Relaxed structures from a DFT study of Mo on Al's site in GaAlAs2 (P-4m2)

They can include metastable forms and reference structures, such as a clean host or a free molecule. Learned potentials proposed many of the starting structures, and made any amorphous part.

A periodic cell (Al11As24Ga12Mo, charge +3), relaxed in r2SCAN:
48
Lattice="-4.0142 -8.0284 -5.6691 4.0142 -8.0284 5.6691 -8.0284 4.0142 5.6691" pbc="T T T"
Al -6.078 -6.025 -2.782
Mo -2.022 -6.003 -2.808
As -2.011 -12.041 -1.41
As -6.045 -8.045 -1.434
As -2.012 -7.992 -1.445
As -6.03 -3.994 -1.427
As -1.992 -4 -1.435
Ga -8.045 -4.101 -0.051
Ga -4.108 -8.026 0.045
Ga -4.075 -4.031 0.035
As -4.004 -10.041 1.405
As -0.011 -10.02 1.437
As -8.019 -6.04 1.419
As -4.005 -6.026 1.43
As -0.001 -6.013 1.447
As -4.036 -2.007 1.403
As -0.024 -1.998 1.435
As 0.028 -14.04 1.463
As -8.111 -2.018 1.455
Al -6.012 -10.031 2.812
Al -2.023 -10.018 2.834
Al -10.028 -6.064 2.785
Al -6.018 -6.027 2.828
Al -2.039 -2.03 2.841
Al -2.014 -6.024 2.853
Al -5.998 -2.026 2.882
As -6.02 -12.037 4.22
As -6.023 -8.038 4.227
As -6.011 -4.039 4.246
As -2.003 -4.021 4.243
As -6.004 0.004 4.231
As -2.006 -8.04 4.256
As 1.994 -8.015 4.274
Ga -8.007 -7.939 5.629
Ga -4.026 -7.939 5.616
Ga -8.004 3.951 5.619
Ga -0.014 -8.024 5.681
Ga -7.953 -3.995 5.709
Ga -3.994 -4.008 5.657
Ga -0.007 -4.008 5.663
Ga -7.946 -0.009 5.705
Ga -4.019 -0.033 5.678
As -3.988 -6.008 7.089
As 0.018 -6.013 7.069
As -4.009 -2.025 7.095
Al -6 -5.957 8.454
Al -1.979 -6.025 8.491
Al -5.997 -2.003 8.503

A periodic cell (Al11As24Ga12Mo, charge +1, atomic moments summing to 1.7 μB), relaxed in r2SCAN:
48
Lattice="-4.0142 -8.0284 -5.6691 4.0142 -8.0284 5.6691 -8.0284 4.0142 5.6691" pbc="T T T"
Al -6.041 -6.021 -2.807
Mo -2.007 -6.014 -2.806
As -2.01 -12.046 -1.419
As -2.011 -8.063 -1.4
As -6.03 -8.033 -1.426
As -6.037 -4.001 -1.424
As -2.017 -3.97 -1.397
Ga -4.055 -8.027 0.028
Ga -8.048 -4.053 -0.018
Ga -4.059 -4.015 0.026
As -0.006 -14.047 1.416
As -4.013 -10.041 1.419
As -0.006 -10.033 1.426
As -8.025 -6.034 1.413
As -4.014 -6.02 1.43
As 0.001 -6.017 1.431
As -8.027 -2.011 1.411
As -4.022 -2.002 1.422
As -0.013 -2.003 1.422
Al -6.023 -10.031 2.825
Al -2.014 -10.026 2.836
Al -10.033 -6.047 2.801
Al -6.025 -6.018 2.833
Al -2.007 -6.017 2.84
Al -2.016 -2.012 2.841
Al -6.01 -2.013 2.863
As -6.026 -12.041 4.227
As -6.017 -8.027 4.234
As -2.002 -8.028 4.246
As -6.013 -4.022 4.248
As -2.002 -4.014 4.242
As -6.016 0.005 4.241
As 2 -8.021 4.256
Ga -8.017 -7.989 5.643
Ga -4.015 -7.995 5.648
Ga -8.021 3.982 5.643
Ga -0.005 -8.027 5.677
Ga -7.994 -4.006 5.687
Ga -4.002 -4.011 5.664
Ga -0.003 -4.012 5.667
Ga -7.995 -0.002 5.682
Ga -4.016 -0.013 5.667
As -3.999 -6.015 7.083
As 0.01 -6.019 7.082
As -4.012 -2.013 7.086
Al -6.01 -5.987 8.47
Al -1.994 -6.024 8.497
Al -6.012 -2.006 8.496

A periodic cell (Al11As24Ga12Mo, charge -1), relaxed in r2SCAN:
48
Lattice="-4.0142 -8.0284 -5.6691 4.0142 -8.0284 5.6691 -8.0284 4.0142 5.6691" pbc="T T T"
Al -6.005 -6.021 -2.831
Mo -2 -6.016 -2.817
As -2 -12.041 -1.42
As -6.004 -8.019 -1.408
As -1.991 -8.022 -1.411
As -5.999 -4.017 -1.419
As -1.984 -4.017 -1.409
Ga -3.994 -12.041 0.017
Ga 0.001 -8.052 0.022
Ga -8.016 -8.023 0.005
Ga -3.983 -8.033 0.03
Ga -12.029 -4.017 0.004
Ga -8.006 -4.011 0.001
Ga -3.985 -4.004 0.022
Ga 0.01 -4 0.018
As 0.022 -14.058 1.437
As 0.018 -10.06 1.436
As -4.006 -10.045 1.448
As -8.022 -6.023 1.425
As -4.011 -6.013 1.444
As 0.017 -6.02 1.428
As -8.031 -2.015 1.442
As -4.004 -1.995 1.445
As 0.012 -1.997 1.433
Al -6.018 -10.039 2.848
Al -1.984 -10.046 2.844
Al -10.025 -6.016 2.847
Al -6.017 -6.015 2.844
Al -1.987 -6.011 2.834
Al 2.014 -6.022 2.844
Al -6.015 -2.004 2.847
Al -1.988 -1.993 2.852
As -6.014 -12.051 4.242
As -6.009 -8.023 4.24
As -1.982 -8.023 4.23
As 2.024 -8.033 4.248
As -6.014 -4.012 4.259
As -1.988 -4.008 4.255
As -6.01 0.004 4.255
Ga -8.014 -8.041 5.668
Ga -3.985 -8.048 5.665
Ga 0.017 -8.035 5.673
Ga -4.004 -4.02 5.674
As -4.002 -6.028 7.084
As 0.01 -6.029 7.093
As -4.005 -2.009 7.092
Al -5.999 -6.028 8.513
Al -2 -6.025 8.506

A periodic cell (Al11As24Ga12Mo, charge -1, atomic moments summing to 1.6 μB), relaxed in r2SCAN:
48
Lattice="-4.0142 -8.0284 -5.6691 4.0142 -8.0284 5.6691 -8.0284 4.0142 5.6691" pbc="T T T"
Mo -2.099 -6.02 -2.905
Al -6.079 -6.016 -2.828
As -2.023 -12.022 -1.444
As -6.015 -8.018 -1.419
As -1.967 -7.991 -1.425
As -6.015 -4.014 -1.421
As -1.979 -4.048 -1.435
Ga -4.012 -12.036 0.007
Ga -0.019 -12.028 -0.017
Ga -8.022 -8.025 0.003
Ga -3.984 -8.031 0.003
Ga 0.007 -8.046 0.011
Ga -8.006 -3.993 0.021
Ga -3.983 -4.002 -0.004
Ga -0.001 -3.993 0.01
As -0.139 -14.042 1.372
As -0.006 -10.056 1.435
As -4.021 -10.039 1.437
As -8.02 -6.023 1.425
As -4.016 -6.014 1.425
As 0.01 -6.018 1.417
As -3.985 -1.995 1.43
As 0.017 -1.981 1.431
As -8 -2.019 1.488
Al 2 -10.065 2.828
Al -6.025 -10.039 2.848
Al -2.006 -10.046 2.84
Al -10.022 -5.988 2.834
Al -6.012 -6.023 2.841
Al -1.997 -6.015 2.823
Al 2.003 -6.018 2.83
Al -5.983 -2.005 2.847
Al -1.984 -1.988 2.84
As -6.021 -8.027 4.25
As -1.999 -8.025 4.227
As 1.997 -8.042 4.225
As -6.011 -4.017 4.25
As -1.998 -4.008 4.24
As -6.02 -12.047 4.253
As -6.018 0.001 4.253
Ga -3.993 -8.072 5.681
Ga 0.002 -8.031 5.668
Ga 4 -8.031 5.654
Ga -4.007 -4.025 5.669
As -4.027 -6.036 7.082
As -0.047 -6.023 7.086
As -4.011 -2.012 7.091
Al -2.037 -6.023 8.513

A periodic cell (Al11As24Ga12Mo, charge -3), relaxed in r2SCAN:
48
Lattice="-4.0142 -8.0284 -5.6691 4.0142 -8.0284 5.6691 -8.0284 4.0142 5.6691" pbc="T T T"
Mo -2.301 -6.033 -3.053
Al -2.02 -9.949 -2.825
Al -5.97 -6.043 -2.776
As -2.012 -12.007 -1.481
As -1.999 -7.889 -1.508
As -2.003 -4.168 -1.52
As -5.989 -8.049 -1.366
As -5.977 -4.035 -1.387
Ga -3.964 -12.069 0.029
Ga -3.907 -8.06 0.024
Ga -8.027 -8.022 0.006
Ga -0.066 -8.04 -0.008
Ga -7.987 -3.968 0.038
Ga -3.902 -4.013 0.006
Ga -0.069 -3.997 -0.019
As -0.263 -14.083 1.175
As -0.003 -10.079 1.395
As -8.03 -6.023 1.432
As -4.003 -6.025 1.441
As 0.02 -6.019 1.409
As 0.001 -1.988 1.415
As -3.994 -10.075 1.465
As -8.129 -2.029 1.535
As -3.992 -2.004 1.454
Al -6.012 -10.059 2.846
Al 1.99 -10.147 2.821
Al -6.008 -6.016 2.836
Al -1.975 -6.033 2.832
Al 1.995 -6.037 2.846
Al -6.035 -2.005 2.819
Al -1.968 -10.086 2.854
Al -1.982 -1.987 2.857
As -5.995 -12.078 4.233
As 2.007 -8.102 4.174
As -5.994 -8.029 4.222
As -1.959 -8.048 4.236
As -6.027 -4.014 4.254
As -1.971 -4.021 4.257
As -6.032 -0.011 4.257
Ga -8.015 -8.007 5.614
Ga -8.02 3.938 5.601
Ga -3.969 -8.123 5.691
Ga 0.054 -8.045 5.681
Ga -4.01 -4.037 5.664
As -4.022 -6.054 7.07
As 0.01 -6.052 7.124
As -4.01 -2.019 7.098
Al -2.021 -6.051 8.496

A periodic cell (Al11As24Ga12Mo, charge -3, atomic moments summing to 1.3 μB), relaxed in r2SCAN:
48
Lattice="-4.0142 -8.0284 -5.6691 4.0142 -8.0284 5.6691 -8.0284 4.0142 5.6691" pbc="T T T"
Mo -2.085 -6.026 -2.895
Al -2.024 -9.941 -2.804
Al -5.973 -6.029 -2.841
As -2.05 -12.006 -1.474
As -5.989 -8.004 -1.379
As -2.002 -7.939 -1.4
As -1.983 -4.101 -1.425
As -5.96 -4.036 -1.417
Ga -4.009 -12.056 0.02
Ga -0.043 -8.066 0.038
Ga -8.03 -8.002 0.004
Ga -7.976 -3.974 -0.005
Ga -3.934 -3.98 0.039
Ga -0.038 -3.961 0.033
Ga -3.947 -8.043 0.065
As -0.071 -14.055 1.332
As 0.007 -10.112 1.412
As -8.045 -6 1.43
As -4.023 -5.998 1.448
As 0.014 -6.007 1.407
As -8.054 -2.005 1.44
As -0.005 -1.944 1.438
As -4.022 -10.086 1.468
As -4.018 -1.953 1.471
Al -1.978 -10.079 2.836
Al 2.002 -10.131 2.841
Al -6.027 -6.009 2.842
Al -1.985 -5.999 2.814
Al 1.982 -6.02 2.841
Al -6.055 -1.979 2.835
Al -6.031 -10.059 2.851
Al -2 -1.956 2.863
As -6.019 -12.069 4.239
As 2.004 -8.07 4.192
As -6.018 -8.027 4.224
As -1.963 -8.02 4.186
As -2.006 -3.998 4.249
As -6.049 -4.001 4.253
As -6.042 0.018 4.263
Ga -8.058 -8.059 5.614
Ga -3.962 -8.087 5.643
Ga 0.021 -8.03 5.665
Ga -4.036 -4.023 5.668
As -4.031 -6.046 7.061
As -0.007 -6.041 7.097
As -4.023 -2.005 7.092
Al -2.029 -6.032 8.487
Ga -4.03 -4.011 11.303

A periodic cell (Al11As24Ga12Mo, charge -2, atomic moments summing to 0.6 μB), relaxed in r2SCAN:
48
Lattice="-4.0142 -8.0284 -5.6691 4.0142 -8.0284 5.6691 -8.0284 4.0142 5.6691" pbc="T T T"
Al -6.031 -6.021 -2.828
As -1.957 -4.087 -1.452
As -2.003 -12.023 -1.437
As -5.989 -8.017 -1.402
As -1.956 -7.957 -1.445
As -5.986 -4.019 -1.419
Ga -3.987 -12.042 0.021
Ga -0.008 -8.054 0.022
Ga -8.008 -8.018 0.006
Ga -3.934 -8.025 0.01
Ga -7.98 -3.987 0.023
Ga -3.937 -4 -0.008
Ga -0.006 -3.987 0.016
As -0.084 -14.059 1.385
As 0.018 -10.074 1.437
As -4.004 -10.042 1.446
As -8.007 -6.02 1.431
As -4 -6.004 1.435
As 0.032 -6.016 1.421
As -3.968 -1.993 1.44
As 0.038 -1.978 1.436
As -7.997 -2.013 1.48
Al -1.982 -10.056 2.84
Al -5.997 -6.016 2.846
Al -1.973 -6.01 2.823
Al 2.015 -6.019 2.845
Mo -10.09 -2.009 2.754
Al -5.981 -2 2.841
Al -1.963 -1.979 2.847
Al 2.017 -10.083 2.857
Al -6.006 -10.042 2.855
Al -10.009 -5.976 2.862
As -6.001 -8.024 4.249
As -1.973 -8.024 4.219
As 2.021 -8.046 4.225
As -1.977 -4.004 4.25
As -6.003 -12.052 4.255
As -6.009 -4.011 4.258
As -6.01 0.002 4.258
Ga -3.965 -8.07 5.682
Ga -8.026 -8.038 5.664
Ga 0.026 -8.032 5.672
Ga -3.999 -4.024 5.67
Ga -8.024 4.008 5.664
As -4.015 -6.03 7.085
As -0.018 -6.03 7.098
As -3.996 -2.01 7.096
Al -2.02 -6.026 8.513

A periodic cell (Al11As24Ga12Mo, charge -2, atomic moments summing to 2.2 μB), relaxed in r2SCAN:
48
Lattice="-4.0142 -8.0284 -5.6691 4.0142 -8.0284 5.6691 -8.0284 4.0142 5.6691" pbc="T T T"
Mo -2.055 -6.025 -2.859
Al -5.988 -6.028 -2.846
As -2.02 -12.012 -1.459
As -5.978 -8.005 -1.389
As -1.968 -7.986 -1.363
As -1.972 -4.053 -1.379
As -5.952 -4.035 -1.431
Ga -3.992 -12.042 0.019
Ga 0.012 -8.061 0.042
Ga -8.01 -8.007 0.004
Ga -7.958 -3.984 -0.015
Ga -3.954 -3.977 0.04
Ga 0.005 -3.968 0.04
Ga -3.955 -8.038 0.058
As -0.066 -14.055 1.35
As 0.028 -10.095 1.426
As -8.014 -6.001 1.428
As -4.003 -6 1.449
As 0.036 -6.01 1.421
As -8.004 -2.018 1.425
As -4.005 -10.068 1.469
As -3.997 -1.961 1.474
As 0.022 -1.953 1.452
Al -1.965 -10.067 2.837
Al -6.005 -6.016 2.846
Al -1.971 -6.002 2.822
Al -6.029 -1.99 2.84
Al -6.013 -10.058 2.854
Al -10.014 -5.947 2.853
Al -1.978 -1.965 2.861
As -6 -12.068 4.244
As 2.017 -8.063 4.208
As -6.001 -8.031 4.233
As -1.958 -8.021 4.196
As -1.983 -4.001 4.248
As -6.017 -4.007 4.253
As -6.019 0.008 4.262
Ga -8.033 -8.053 5.63
Ga -3.953 -8.086 5.645
Ga 0.025 -8.034 5.667
Ga -4.005 -4.029 5.669
As -4.008 -6.053 7.07
As 0 -6.034 7.091
As -3.997 -2.009 7.088
Al -6.004 -6.098 8.505
Al -2.01 -6.033 8.496
Al -6.01 -2.006 8.504
Ga -4.009 -4.008 11.309

A periodic cell (Al11As24Ga12Mo, atomic moments summing to 0.9 μB), relaxed in r2SCAN:
48
Lattice="-4.0142 -8.0284 -5.6691 4.0142 -8.0284 5.6691 -8.0284 4.0142 5.6691" pbc="T T T"
Al -6.022 -6.019 -2.822
Mo -2.007 -6.01 -2.815
As -2.002 -12.038 -1.427
As -6.02 -8.024 -1.425
As -2.004 -8.043 -1.413
As -6.015 -4.006 -1.432
As -2.002 -3.988 -1.41
Ga -4.005 -12.036 -0.003
Ga -4.022 -8.035 0.02
Ga -8.024 -4.022 -0.02
Ga -4.021 -3.997 0.016
As 0.008 -14.055 1.421
As -4.011 -10.044 1.43
As 0.007 -10.045 1.421
As -8.027 -6.023 1.406
As -4.016 -6.014 1.423
As 0.009 -6.019 1.42
As -8.035 -2.009 1.413
As -4.026 -1.99 1.431
As -0.006 -1.999 1.425
Al -6.022 -10.037 2.831
Al -1.996 -10.034 2.831
Al -10.029 -6.028 2.812
Al -6.023 -6.014 2.825
Al -1.999 -6.012 2.824
Al -2.01 -1.999 2.839
Al -6.026 -2.006 2.853
As -6.022 -12.049 4.226
As -6.019 -8.021 4.222
As -1.993 -8.022 4.226
As 2.011 -8.028 4.241
As -6.016 -4.018 4.245
As -1.996 -4.01 4.237
As -6.019 0.007 4.24
Ga -4.004 -8.024 5.64
Ga -8.013 -8.021 5.651
Ga 0.005 -8.028 5.664
Ga -8.016 -4.024 5.676
Ga -4.002 -4.014 5.659
Ga -8.012 0.01 5.678
Ga -4.014 -0.003 5.663
As -4.001 -6.024 7.07
As 0.014 -6.021 7.078
As -4.009 -2.01 7.081
Al -6.004 -6.009 8.477
Al -1.997 -6.024 8.49
Al -6.014 -2.003 8.495
Ga -4.006 -4.028 11.319

A periodic cell (Al11As24Ga12Mo, atomic moments summing to 2.4 μB), relaxed in r2SCAN:
48
Lattice="-4.0142 -8.0284 -5.6691 4.0142 -8.0284 5.6691 -8.0284 4.0142 5.6691" pbc="T T T"
Al -6.116 -6.017 -2.821
As -2.024 -12.034 -1.433
As -6.024 -8.025 -1.426
As -1.977 -8.017 -1.424
As -6.032 -4.007 -1.423
As -2.001 -4.023 -1.422
Ga -0.024 -12.017 -0.011
Ga -8.019 -8.037 0.008
Ga -4.011 -8.027 -0.006
Ga -8.023 -4.024 0.011
Ga -4.018 -4.012 -0.002
As -0.156 -14.034 1.402
As -4.021 -10.035 1.421
As -0.017 -10.037 1.427
As -8.008 -6.032 1.425
As -4.01 -6.023 1.418
As 0.005 -6.018 1.422
As -3.963 -2.003 1.415
As 0.018 -1.995 1.416
As -7.912 -2.018 1.453
Mo -10.069 -2.004 2.74
Al -6.021 -10.034 2.845
Al -2.021 -10.032 2.838
Al 1.991 -10.035 2.823
Al -10.019 -6.016 2.818
Al -6.006 -6.027 2.844
Al -2.002 -6.018 2.83
Al -1.976 -2 2.837
Al -5.933 -2.013 2.859
As -2.009 -8.026 4.243
As 1.99 -8.028 4.245
As -2.003 -4.012 4.237
As -6.027 -12.039 4.259
As -6.024 -8.032 4.261
As -6 -4.023 4.253
As -6.006 -0.001 4.252
Ga -4.007 -8.035 5.679
Ga -0.009 -8.026 5.678
Ga 3.998 -8.03 5.663
Ga -8.004 -4.012 5.675
Ga -3.999 -4.02 5.675
Ga -0.01 -4.009 5.67
Ga -8.012 0.002 5.669
As -4.028 -6.024 7.093
As -0.063 -6.016 7.085
As -4.01 -2.015 7.097
Al -2.039 -6.021 8.521
Al -6.021 -2.005 8.499

A periodic cell (Al11As24Ga12Mo, charge +2, atomic moments summing to 1 μB), relaxed in r2SCAN:
48
Lattice="-4.0142 -8.0284 -5.6691 4.0142 -8.0284 5.6691 -8.0284 4.0142 5.6691" pbc="T T T"
Al -6.069 -6.022 -2.792
Mo -2.023 -6.005 -2.81
As -2.013 -12.05 -1.414
As -6.03 -8.04 -1.426
As -2.015 -8.044 -1.445
As -6.033 -3.994 -1.417
As -2.001 -3.972 -1.433
Ga -4.069 -8.026 0.037
Ga -8.05 -4.074 -0.034
Ga -4.061 -4.03 0.035
As -4.007 -10.042 1.411
As -0.011 -10.026 1.427
As -8.019 -6.036 1.417
As -4.008 -6.029 1.435
As -0.002 -6.016 1.439
As -4.013 -2.007 1.412
As -0.009 -1.998 1.42
As -0.013 -14.048 1.452
As -8.048 -2.012 1.465
Al -6.017 -10.03 2.815
Al -2.018 -10.022 2.835
Al -10.029 -6.061 2.793
Al -6.02 -6.022 2.834
Al -2.01 -6.02 2.85
Al -2.014 -2.018 2.836
Al -5.989 -2.022 2.871
As -6.023 -12.036 4.221
As -6.02 -8.035 4.229
As -2.002 -4.015 4.242
As -6.007 0.004 4.235
As -2.005 -8.036 4.257
As 1.997 -8.015 4.265
As -6.015 -4.03 4.25
Ga -8.014 -7.965 5.632
Ga -4.027 -7.977 5.633
Ga -0.007 -8.026 5.682
Ga -7.986 -3.994 5.692
Ga -3.998 -4.006 5.658
Ga -0.007 -4.014 5.667
Ga -7.973 -0.005 5.688
Ga -4.014 -0.022 5.674
As -4.001 -6.013 7.083
As 0.004 -6.019 7.08
As -4.013 -2.019 7.094
Al -6.01 -5.964 8.46
Al -1.995 -6.021 8.493
Al -6.01 -2.006 8.502
Ga -3.998 -4.055 11.295

A periodic cell (Al23As48Ga24Mo, charge +1, atomic moments summing to 1.7 μB), relaxed in r2SCAN:
96
Lattice="8.0284 0 -11.3381 4.0142 12.0426 -5.6691 8.0284 4.0142 11.3381" pbc="T T T"
As 10.032 8.031 -12.765
As 10.026 12.038 -12.757
As 14.053 12.035 -12.742
Ga 12.037 8.036 -11.352
Ga 12.005 12.051 -11.315
As 8.02 2.008 -9.932
As 8.021 6.029 -9.921
As 12.051 6.034 -9.918
As 8.027 10.033 -9.917
As 12.045 10.032 -9.917
As 16.062 14.048 -9.903
Al 6.003 2.008 -8.479
Mo 10.037 2.011 -8.503
Al 10.035 6.039 -8.532
Al 10.031 10.032 -8.508
Al 14.05 10.041 -8.501
As 6.013 4.02 -7.088
As 10.04 4.026 -7.07
As 6.017 8.029 -7.094
As 10.038 8.024 -7.092
As 14.051 8.031 -7.095
As 6.021 12.042 -7.1
As 10.041 12.042 -7.091
As 14.048 12.045 -7.088
Ga 8.024 8.024 -5.684
Ga 12.047 8.027 -5.675
Ga 8.025 12.005 -5.691
Ga 12.045 12.036 -5.665
Ga 16.055 12.04 -5.669
Ga 7.991 4.013 -5.646
Ga 12.085 4.008 -5.644
As 4.011 2.008 -4.254
As 12.042 14.048 -4.254
As 8.027 2.01 -4.234
As 4.014 6.021 -4.249
As 8.03 6.029 -4.246
As 12.042 6.026 -4.245
As 4.008 10.026 -4.249
As 8.035 10.022 -4.249
As 12.046 10.028 -4.247
As 16.057 10.036 -4.249
As 16.051 14.046 -4.248
Al 6.021 10.018 -2.859
Al 6.008 2.008 -2.834
Al 10.038 2.009 -2.824
Al 6.016 6.022 -2.838
Al 10.037 6.016 -2.831
Al 14.059 6.018 -2.84
Al 10.042 10.03 -2.836
Al 14.054 10.037 -2.836
Al 18.062 10.043 -2.842
Al 10.059 14.049 -2.812
Al 18.056 14.049 -2.837
Al 14.047 14.051 -2.833
As 2.005 4.017 -1.433
As 6.028 4.014 -1.42
As 10.037 4.015 -1.416
As 14.044 4.018 -1.42
As 6.025 8.032 -1.422
As 10.039 8.026 -1.426
As 14.04 8.024 -1.426
As 10.044 12.036 -1.422
As 14.048 12.043 -1.426
Ga 8.032 4.02 0.007
Ga 12.041 4.011 0.007
Ga 4.009 4.055 -0.025
Ga 8.034 8.023 -0.005
Ga 12.039 8.032 0.003
Ga 16.056 8.062 -0.026
Ga 8.069 12.043 0.026
Ga 12.051 12.04 0.003
Ga 16.052 12.05 -0.009
Ga 16.045 16.052 0.003
As 4.026 2.009 1.404
As 8.035 6.025 1.424
As 12.048 6.022 1.418
As 8.026 10.025 1.423
As 12.043 10.036 1.422
As 12.045 14.047 1.42
Al 6.03 6.027 2.834
Al 10.042 6.024 2.838
Al 10.039 10.037 2.834
Al 14.046 10.038 2.834
Al 10.049 14.047 2.841
Al 14.049 14.044 2.829
As 6.033 4.02 4.246
As 10.034 4.016 4.245
As 10.03 8.031 4.245
As 10.032 12.041 4.247
Ga 12.045 16.022 5.648
Ga 8.038 4.014 5.674
Ga 8.025 8.033 5.667
Ga 12.03 8.033 5.669
Ga 12.038 12.034 5.662
As 8.031 6.024 7.084
Al 10.035 6.022 8.494

A periodic cell (Al23As48Ga24Mo, charge -1), relaxed in r2SCAN:
96
Lattice="8.0284 0 -11.3381 4.0142 12.0426 -5.6691 8.0284 4.0142 11.3381" pbc="T T T"
Al 10.048 10.038 -14.169
As 10.041 8.028 -12.756
As 10.043 12.042 -12.755
As 14.05 12.049 -12.776
Ga 8.033 8.02 -11.334
Ga 12.049 8.023 -11.33
Ga 8.04 12.04 -11.339
Ga 12.064 12.028 -11.332
As 8.045 2.006 -9.902
As 8.032 6.019 -9.916
As 12.044 6.017 -9.919
As 8.029 10.032 -9.918
As 12.043 10.023 -9.904
As 16.059 14.045 -9.918
Al 6.025 2.006 -8.507
Mo 10.039 2.006 -8.498
Al 6.032 6.015 -8.497
Al 10.039 6.024 -8.499
Al 6.024 10.038 -8.501
Al 10.037 10.034 -8.503
Al 14.054 10.026 -8.499
As 6.032 4.011 -7.083
As 10.038 4.005 -7.108
As 6.024 8.028 -7.089
As 10.035 8.035 -7.089
As 14.049 8.022 -7.083
As 6.023 12.038 -7.09
As 10.043 12.039 -7.099
As 14.056 12.041 -7.094
Ga 4.029 4.009 -5.666
Ga 8.053 4.023 -5.662
Ga 12.027 4.021 -5.668
Ga 4.019 8.028 -5.662
Ga 8.033 8.033 -5.664
Ga 12.037 8.024 -5.664
Ga 12.045 12.046 -5.677
Ga 16.06 12.039 -5.669
Ga 8.039 12.056 -5.669
As 8.031 10.036 -4.251
As 12.039 10.04 -4.253
As 4.022 2.003 -4.244
As 8.032 2.005 -4.248
As 4.017 6.017 -4.246
As 8.03 6.032 -4.238
As 12.049 6.024 -4.234
As 4.02 10.033 -4.249
As 16.06 10.034 -4.245
As 12.053 14.047 -4.244
As 16.068 14.05 -4.247
Al 2.015 2.005 -2.826
Al 6.034 2.005 -2.836
Al 10.04 2.007 -2.841
Al 2.012 6.017 -2.828
Al 6.026 6.021 -2.833
Al 10.038 6.024 -2.829
Al 14.052 6.024 -2.828
Al 6.026 10.031 -2.83
Al 10.032 10.04 -2.835
Al 14.044 10.041 -2.84
Al 10.039 14.047 -2.835
Al 14.06 14.049 -2.835
As 2.009 4.016 -1.422
As 6.031 4.016 -1.429
As 10.039 4.012 -1.42
As 14.046 4.005 -1.432
As 6.022 8.021 -1.42
As 10.032 8.032 -1.417
As 14.043 8.039 -1.43
As 10.037 12.04 -1.415
As 14.053 12.043 -1.42
Ga 4.025 3.999 -0.001
Ga 8.03 4.009 -0.001
Ga 12.047 4.017 -0.002
Ga 16.049 4.023 0
Ga 8.023 8.022 0.005
Ga 12.041 8.026 0.001
Ga 16.049 8.015 -0.002
Ga 8.012 12.029 0.001
Ga 12.039 12.035 -0.001
As 4.006 2.007 1.437
As 8.024 6.015 1.426
As 12.036 6.02 1.427
As 8.037 10.024 1.434
As 12.05 10.03 1.428
As 12.045 14.045 1.421
Al 6.015 6.013 2.839
Al 10.032 6.019 2.839
Al 10.042 10.029 2.842
Al 10.03 14.043 2.827
As 10.042 12.039 4.25
As 6.022 4.011 4.255
As 10.041 4.011 4.252
As 10.041 8.025 4.257
Ga 8.027 4.014 5.668
Ga 8.029 8.023 5.675
As 8.034 6.018 7.099

A periodic cell (Al23As48Ga24Mo, atomic moments summing to 0.9 μB), relaxed in r2SCAN:
96
Lattice="8.0284 0 -11.3381 4.0142 12.0426 -5.6691 8.0284 4.0142 11.3381" pbc="T T T"
Al 10.035 10.036 -14.171
As 10.034 8.028 -12.76
As 10.033 12.04 -12.755
As 14.053 12.036 -12.755
Ga 12.042 8.032 -11.342
Ga 12.036 12.039 -11.324
As 8.037 2.004 -9.921
As 8.027 6.022 -9.921
As 12.051 6.02 -9.928
As 8.028 10.031 -9.919
As 12.048 10.029 -9.909
As 16.061 14.047 -9.907
Al 6.023 2.007 -8.488
Mo 10.036 2.011 -8.489
Al 6.025 6.019 -8.503
Al 10.04 6.029 -8.525
Al 10.035 10.027 -8.509
Al 14.052 10.031 -8.496
Al 14.053 14.05 -8.498
As 6.02 4.016 -7.086
As 10.038 4.023 -7.083
As 6.02 8.027 -7.094
As 10.035 8.022 -7.089
As 14.051 8.024 -7.084
As 6.019 12.038 -7.104
As 10.039 12.033 -7.098
As 14.051 12.041 -7.09
Ga 4.012 4.014 -5.668
Ga 8.02 4.017 -5.653
Ga 12.056 4.014 -5.656
Ga 4.014 8.025 -5.67
Ga 8.026 8.027 -5.673
Ga 12.041 8.024 -5.668
Ga 8.028 12.031 -5.685
Ga 12.041 12.046 -5.673
Ga 16.056 12.04 -5.669
As 4.019 2.005 -4.25
As 4.008 10.031 -4.25
As 8.037 10.03 -4.252
As 12.039 10.037 -4.255
As 8.028 2.007 -4.237
As 4.016 6.021 -4.247
As 8.034 6.03 -4.239
As 12.042 6.023 -4.241
As 16.056 10.034 -4.249
As 12.034 14.049 -4.245
As 16.058 14.048 -4.248
Al 6.023 10.027 -2.856
Al 2.011 2.006 -2.841
Al 6.021 2.003 -2.834
Al 6.023 6.03 -2.837
Al 10.039 6.024 -2.825
Al 14.05 6.019 -2.834
Al 10.039 10.033 -2.834
Al 14.046 10.039 -2.843
Al 10.039 14.048 -2.815
Al 14.048 14.048 -2.839
As 2.005 4.017 -1.434
As 6.03 4.019 -1.432
As 10.036 4.015 -1.418
As 14.044 4.01 -1.429
As 6.024 8.036 -1.419
As 10.035 8.031 -1.414
As 14.043 8.032 -1.433
As 10.042 12.036 -1.417
As 14.049 12.042 -1.427
Ga 4.019 4.017 -0.02
Ga 8.027 4.014 0.001
Ga 12.044 4.014 0.001
Ga 8.028 8.024 0.006
Ga 12.045 8.027 0.002
Ga 16.052 8.036 -0.016
Ga 8.041 12.037 0.015
Ga 12.047 12.036 0.001
Ga 16.054 12.042 -0.003
Ga 16.053 16.052 0
As 4.011 2.004 1.419
As 8.029 6.017 1.426
As 12.052 6.02 1.424
As 8.03 10.027 1.431
As 12.044 10.031 1.425
As 12.042 14.046 1.418
Al 6.021 6.022 2.836
Al 10.041 6.021 2.835
Al 10.039 10.036 2.839
Al 10.039 14.044 2.834
Al 14.049 14.046 2.829
As 10.037 4.012 4.242
As 10.036 8.028 4.246
As 10.036 12.042 4.25
As 6.029 4.019 4.251
Ga 8.035 4.015 5.669
Ga 8.03 8.027 5.671
Ga 12.038 16.044 5.654
As 8.027 6.02 7.092
Al 10.036 10.039 8.499
